Relaxed structures: YGaO3

In YGaO3, one Ga atom in 8 was replaced by Ge, Cd or Sn. All runs used one cell of 40 atoms, in which the atoms and the lattice relaxed.

YGaO3 (Pnma), relaxed in r2SCAN+rVV10:
{"group": "Pnma", "cell": {"a": 5.523, "b": 7.524, "c": 5.242}, "sites": [["Ga", "4a", 0, 0, 0], ["O", "4c", 0.0343, 0.75, 0.1052], ["O", "8d", 0.197, 0.554, 0.6948], ["Y", "4c", 0.0672, 0.25, 0.4822]]}

Ge substituting for Ga in YGaO3 (Pnma), 1 in 8, relaxed in r2SCAN:
{"group": "P-1", "cell": {"a": 7.663, "b": 7.671, "c": 9.23, "alpha": 113.08, "beta": 113.14, "gamma": 93.14}, "sites": [["Ga", "1c", 0, 0.5, 0], ["Ga", "1d", 0.5, 0, 0], ["Ga", "1e", 0.5, 0.5, 0], ["Ga", "2i", 0.2503, 0.7508, 0.4999], ["Ga", "2i", 0.2506, 0.2498, 0.5004], ["Ge", "1a", 0, 0, 0], ["O", "2i", 0.0281, 0.3318, 0.5557], ["O", "2i", 0.0522, 0.0897, 0.2527], ["O", "2i", 0.0832, 0.2815, 0.057], ["O", "2i", 0.1608, 0.6985, 0.2508], ["O", "2i", 0.2241, 0.5287, 0.9452], ["O", "2i", 0.2247, 0.027, 0.5563], ["O", "2i", 0.2772, 0.4732, 0.4454], ["O", "2i", 0.2787, 0.9734, 0.0557], ["O", "2i", 0.3383, 0.8024, 0.7489], ["O", "2i", 0.4173, 0.2235, 0.9465], ["O", "2i", 0.4452, 0.4094, 0.7493], ["O", "2i", 0.4712, 0.1683, 0.4444], ["Y", "2i", 0.0816, 0.6475, 0.7479], ["Y", "2i", 0.1018, 0.1704, 0.7493], ["Y", "2i", 0.4036, 0.3344, 0.2522], ["Y", "2i", 0.4192, 0.8498, 0.2507]]}

Ge substituting for Ga in YGaO3 (Pnma), 1 in 8, relaxed in PBEsol:
{"group": "P-1", "cell": {"a": 7.651, "b": 7.659, "c": 9.206, "alpha": 113.0, "beta": 113.06, "gamma": 93.35}, "sites": [["Ga", "1c", 0, 0.5, 0], ["Ga", "1d", 0.5, 0, 0], ["Ga", "1e", 0.5, 0.5, 0], ["Ga", "2i", 0.2504, 0.7508, 0.4999], ["Ga", "2i", 0.2506, 0.2497, 0.5001], ["Ge", "1a", 0, 0, 0], ["O", "2i", 0.0288, 0.3335, 0.5567], ["O", "2i", 0.0495, 0.0887, 0.2517], ["O", "2i", 0.0847, 0.2812, 0.0581], ["O", "2i", 0.1618, 0.7012, 0.2507], ["O", "2i", 0.2231, 0.5284, 0.9433], ["O", "2i", 0.2239, 0.0276, 0.5575], ["O", "2i", 0.2776, 0.4725, 0.4437], ["O", "2i", 0.2782, 0.9734, 0.0572], ["O", "2i", 0.3375, 0.7998, 0.749], ["O", "2i", 0.4156, 0.2223, 0.9447], ["O", "2i", 0.4482, 0.4103, 0.7493], ["O", "2i", 0.4703, 0.1661, 0.4428], ["Y", "2i", 0.0799, 0.6475, 0.7476], ["Y", "2i", 0.1012, 0.1719, 0.7492], ["Y", "2i", 0.4039, 0.3327, 0.2521], ["Y", "2i", 0.4211, 0.8496, 0.2507]]}

Ge substituting for Ga in YGaO3 (Pnma), 1 in 8, relaxed in r2SCAN+rVV10:
{"group": "P-1", "cell": {"a": 7.644, "b": 7.652, "c": 9.201, "alpha": 113.09, "beta": 113.14, "gamma": 93.17}, "sites": [["Ga", "1c", 0, 0.5, 0], ["Ga", "1d", 0.5, 0, 0], ["Ga", "1e", 0.5, 0.5, 0], ["Ga", "2i", 0.2503, 0.7507, 0.4998], ["Ga", "2i", 0.2504, 0.2497, 0.5002], ["Ge", "1a", 0, 0, 0], ["O", "2i", 0.0282, 0.3319, 0.5552], ["O", "2i", 0.0526, 0.0896, 0.2525], ["O", "2i", 0.0833, 0.2814, 0.0565], ["O", "2i", 0.161, 0.6979, 0.2507], ["O", "2i", 0.224, 0.0264, 0.5557], ["O", "2i", 0.2245, 0.5289, 0.9456], ["O", "2i", 0.2776, 0.4736, 0.4456], ["O", "2i", 0.278, 0.973, 0.0555], ["O", "2i", 0.3383, 0.803, 0.749], ["O", "2i", 0.4172, 0.2232, 0.9467], ["O", "2i", 0.4446, 0.4095, 0.7494], ["O", "2i", 0.4711, 0.1682, 0.4449], ["Y", "2i", 0.0818, 0.6476, 0.7479], ["Y", "2i", 0.1016, 0.1703, 0.7492], ["Y", "2i", 0.4036, 0.3344, 0.2521], ["Y", "2i", 0.4194, 0.8498, 0.2508]]}

Cd substituting for Ga in YGaO3 (Pnma), 1 in 8, spin-polarized, relaxed in r2SCAN:
{"group": "P-1", "cell": {"a": 7.684, "b": 7.749, "c": 9.248, "alpha": 113.09, "beta": 112.91, "gamma": 93.6}, "sites": [["Cd", "1a", 0, 0, 0], ["Ga", "1c", 0, 0.5, 0], ["Ga", "1d", 0.5, 0, 0], ["Ga", "1e", 0.5, 0.5, 0], ["Ga", "2i", 0.251, 0.2501, 0.5024], ["Ga", "2i", 0.2519, 0.7505, 0.501], ["O", "2i", 0.0267, 0.8332, 0.5529], ["O", "2i", 0.0535, 0.5891, 0.2548], ["O", "2i", 0.091, 0.7618, 0.0611], ["O", "2i", 0.1729, 0.2208, 0.2677], ["O", "2i", 0.2258, 0.5309, 0.5599], ["O", "2i", 0.2324, 0.0245, 0.9312], ["O", "2i", 0.2773, 0.974, 0.4458], ["O", "2i", 0.2782, 0.464, 0.0505], ["O", "2i", 0.34, 0.3059, 0.7493], ["O", "2i", 0.4158, 0.7225, 0.9469], ["O", "2i", 0.4527, 0.9089, 0.7495], ["O", "2i", 0.4688, 0.668, 0.4408], ["Y", "2i", 0.0779, 0.1548, 0.7453], ["Y", "2i", 0.0993, 0.6657, 0.7479], ["Y", "2i", 0.4026, 0.8296, 0.2512], ["Y", "2i", 0.4253, 0.3558, 0.2507]]}

Cd substituting for Ga in YGaO3 (Pnma), 1 in 8, spin-polarized, relaxed in PBEsol:
{"group": "P-1", "cell": {"a": 7.667, "b": 7.728, "c": 9.227, "alpha": 113.03, "beta": 112.89, "gamma": 93.69}, "sites": [["Cd", "1a", 0, 0, 0], ["Ga", "1c", 0, 0.5, 0], ["Ga", "1d", 0.5, 0, 0], ["Ga", "1e", 0.5, 0.5, 0], ["Ga", "2i", 0.251, 0.2498, 0.502], ["Ga", "2i", 0.2517, 0.7505, 0.5007], ["O", "2i", 0.0275, 0.8349, 0.5542], ["O", "2i", 0.0507, 0.5881, 0.2544], ["O", "2i", 0.0917, 0.7637, 0.0629], ["O", "2i", 0.1735, 0.2234, 0.2674], ["O", "2i", 0.2255, 0.5311, 0.5609], ["O", "2i", 0.2314, 0.0241, 0.9296], ["O", "2i", 0.2776, 0.9734, 0.4442], ["O", "2i", 0.2786, 0.4642, 0.0521], ["O", "2i", 0.3392, 0.3034, 0.7493], ["O", "2i", 0.414, 0.7216, 0.9455], ["O", "2i", 0.4549, 0.9096, 0.7495], ["O", "2i", 0.4678, 0.6663, 0.4392], ["Y", "2i", 0.077, 0.1546, 0.7456], ["Y", "2i", 0.0993, 0.6673, 0.7475], ["Y", "2i", 0.4029, 0.8286, 0.2513], ["Y", "2i", 0.4265, 0.3555, 0.2506]]}

Cd substituting for Ga in YGaO3 (Pnma), 1 in 8, spin-polarized, relaxed in r2SCAN+rVV10:
{"group": "P-1", "cell": {"a": 7.664, "b": 7.729, "c": 9.217, "alpha": 113.1, "beta": 112.9, "gamma": 93.63}, "sites": [["Cd", "1a", 0, 0, 0], ["Ga", "1c", 0, 0.5, 0], ["Ga", "1d", 0.5, 0, 0], ["Ga", "1e", 0.5, 0.5, 0], ["Ga", "2i", 0.2509, 0.2502, 0.5023], ["Ga", "2i", 0.2518, 0.7507, 0.5012], ["O", "2i", 0.027, 0.8333, 0.553], ["O", "2i", 0.0543, 0.5892, 0.2548], ["O", "2i", 0.0912, 0.7621, 0.0606], ["O", "2i", 0.1728, 0.2204, 0.2673], ["O", "2i", 0.2252, 0.5302, 0.5594], ["O", "2i", 0.2327, 0.0253, 0.9319], ["O", "2i", 0.2775, 0.9746, 0.446], ["O", "2i", 0.2776, 0.4638, 0.0503], ["O", "2i", 0.3399, 0.3066, 0.7494], ["O", "2i", 0.4159, 0.7224, 0.9473], ["O", "2i", 0.4521, 0.9091, 0.7496], ["O", "2i", 0.4688, 0.6679, 0.4415], ["Y", "2i", 0.0779, 0.1547, 0.7456], ["Y", "2i", 0.0992, 0.6656, 0.7481], ["Y", "2i", 0.4027, 0.8295, 0.2512], ["Y", "2i", 0.4254, 0.3557, 0.2508]]}

Sn substituting for Ga in YGaO3 (Pnma), 1 in 8, relaxed in r2SCAN:
{"group": "P-1", "cell": {"a": 7.713, "b": 7.724, "c": 9.287, "alpha": 112.74, "beta": 113.2, "gamma": 93.34}, "sites": [["Ga", "1c", 0, 0.5, 0], ["Ga", "1d", 0.5, 0, 0], ["Ga", "1e", 0.5, 0.5, 0], ["Ga", "2i", 0.2499, 0.2477, 0.4989], ["Ga", "2i", 0.2508, 0.7529, 0.4996], ["O", "2i", 0.0272, 0.3326, 0.5573], ["O", "2i", 0.0447, 0.0917, 0.2615], ["O", "2i", 0.0904, 0.2967, 0.0676], ["O", "2i", 0.1611, 0.7052, 0.2515], ["O", "2i", 0.2242, 0.5289, 0.9437], ["O", "2i", 0.2273, 0.0281, 0.5593], ["O", "2i", 0.2797, 0.4733, 0.4475], ["O", "2i", 0.2898, 0.9733, 0.0609], ["O", "2i", 0.337, 0.7993, 0.7472], ["O", "2i", 0.4154, 0.2255, 0.9483], ["O", "2i", 0.4422, 0.4068, 0.7483], ["O", "2i", 0.4707, 0.1678, 0.4444], ["Sn", "1a", 0, 0, 0], ["Y", "2i", 0.0819, 0.6423, 0.7431], ["Y", "2i", 0.1058, 0.1761, 0.7482], ["Y", "2i", 0.4122, 0.3409, 0.2577], ["Y", "2i", 0.4229, 0.8495, 0.2528]]}

Sn substituting for Ga in YGaO3 (Pnma), 1 in 8, relaxed in PBEsol:
{"group": "P-1", "cell": {"a": 7.698, "b": 7.709, "c": 9.264, "alpha": 112.66, "beta": 113.11, "gamma": 93.52}, "sites": [["Ga", "1c", 0, 0.5, 0], ["Ga", "1d", 0.5, 0, 0], ["Ga", "1e", 0.5, 0.5, 0], ["Ga", "2i", 0.25, 0.2473, 0.4983], ["Ga", "2i", 0.2507, 0.7531, 0.4998], ["O", "2i", 0.0279, 0.3341, 0.558], ["O", "2i", 0.0415, 0.0904, 0.2607], ["O", "2i", 0.0922, 0.2974, 0.0702], ["O", "2i", 0.1615, 0.7076, 0.2511], ["O", "2i", 0.2231, 0.5287, 0.9418], ["O", "2i", 0.2266, 0.0286, 0.5603], ["O", "2i", 0.2806, 0.473, 0.4465], ["O", "2i", 0.2904, 0.9744, 0.0635], ["O", "2i", 0.336, 0.7968, 0.7476], ["O", "2i", 0.4139, 0.2242, 0.9466], ["O", "2i", 0.4448, 0.4075, 0.7484], ["O", "2i", 0.4702, 0.1658, 0.4432], ["Sn", "1a", 0, 0, 0], ["Y", "2i", 0.0796, 0.642, 0.7425], ["Y", "2i", 0.1059, 0.1778, 0.7481], ["Y", "2i", 0.4129, 0.3395, 0.258], ["Y", "2i", 0.4241, 0.8492, 0.253]]}

Sn substituting for Ga in YGaO3 (Pnma), 1 in 8, relaxed in r2SCAN+rVV10:
{"group": "P-1", "cell": {"a": 7.694, "b": 7.705, "c": 9.258, "alpha": 112.76, "beta": 113.19, "gamma": 93.37}, "sites": [["Ga", "1c", 0, 0.5, 0], ["Ga", "1d", 0.5, 0, 0], ["Ga", "1e", 0.5, 0.5, 0], ["Ga", "2i", 0.2498, 0.2478, 0.499], ["Ga", "2i", 0.2508, 0.7527, 0.4996], ["O", "2i", 0.0273, 0.3328, 0.5569], ["O", "2i", 0.0447, 0.0915, 0.2614], ["O", "2i", 0.0906, 0.2967, 0.0672], ["O", "2i", 0.1611, 0.7046, 0.2514], ["O", "2i", 0.2247, 0.5296, 0.9443], ["O", "2i", 0.2265, 0.0275, 0.5586], ["O", "2i", 0.2798, 0.4738, 0.4476], ["O", "2i", 0.2894, 0.9728, 0.0607], ["O", "2i", 0.3371, 0.8, 0.7474], ["O", "2i", 0.4153, 0.2253, 0.9487], ["O", "2i", 0.4415, 0.4069, 0.7484], ["O", "2i", 0.4704, 0.1678, 0.4447], ["Sn", "1a", 0, 0, 0], ["Y", "2i", 0.082, 0.6426, 0.7432], ["Y", "2i", 0.1056, 0.1761, 0.7482], ["Y", "2i", 0.412, 0.3406, 0.2575], ["Y", "2i", 0.4229, 0.8494, 0.2528]]}
